Relaxed point defects in TaW7 (Im-3m)

Each is one defect in a periodic cell, named by the atoms that it adds and removes. Nearby atoms may have rearranged, and its site needn't be the most stable one. Unless it was free, the lattice is the bulk crystal's, which may come from another functional.

One interstitial Br atom (BrTa8W56), relaxed in r2SCAN with the lattice free:
65
Lattice="6.4425 6.3698 -6.4375 6.4425 6.3719 6.4398 6.4425 -6.3697 6.4375" pbc="T T T"
W 8.016 4.759 -4.79
W 9.666 6.393 -3.157
W 5.302 1.757 -1.634
W 8.062 4.794 -1.625
W 9.666 6.391 -0.096
Ta 6.498 -0.012 0.03
Ta 12.833 -0.012 0.03
W 6.507 3.229 0.03
W 9.666 3.185 -0.022
W 12.824 3.229 0.03
W 3.223 -0.126 0.422
W 8.013 4.751 1.536
W 11.318 4.751 1.536
W 11.318 7.989 1.543
W 4.873 -1.611 1.647
W 4.878 1.62 1.647
W 8.075 1.596 1.616
W 11.256 1.596 1.616
W 14.453 1.62 1.647
W 9.666 6.223 2.752
W 6.463 0.017 3.226
W 9.666 0.001 3.216
W 12.868 0.017 3.226
W 6.452 3.204 3.222
Ta 9.666 3.189 3.208
W 12.879 3.204 3.222
W 12.94 6.363 3.165
Ta 9.666 9.554 3.194
W 12.95 9.605 3.157
W 7.586 -4.612 4.804
W 4.827 -1.576 4.812
W 8.056 -1.576 4.815
W 11.275 -1.576 4.815
W 4.845 1.616 4.814
W 8.068 1.609 4.817
W 11.263 1.609 4.817
W 14.486 1.616 4.814
W 8.026 4.788 4.815
W 11.305 4.788 4.815
W 14.509 4.784 4.814
Br 9.666 7.227 4.797
W 14.578 7.958 4.819
W 17.638 7.958 4.819
Ta 6.465 0.019 6.404
W 9.666 0.007 6.409
Ta 12.867 0.019 6.404
W 6.452 3.203 6.408
W 9.666 3.19 6.416
W 12.88 3.203 6.408
W 16.108 3.199 6.417
W 16.108 6.366 6.441
W 9.666 -3.162 6.467
W 8.071 -1.59 8.025
W 11.26 -1.59 8.025
W 8.076 1.597 8.015
W 11.255 1.597 8.015
W 14.456 1.619 7.981
W 14.514 4.779 8.043
W 17.702 4.779 8.043
W 9.666 -0.002 9.632
W 12.834 -0.006 9.602
Ta 9.666 3.193 9.643
W 12.824 3.235 9.594
Ta 9.666 -3.172 9.656
W 11.264 -1.586 11.252
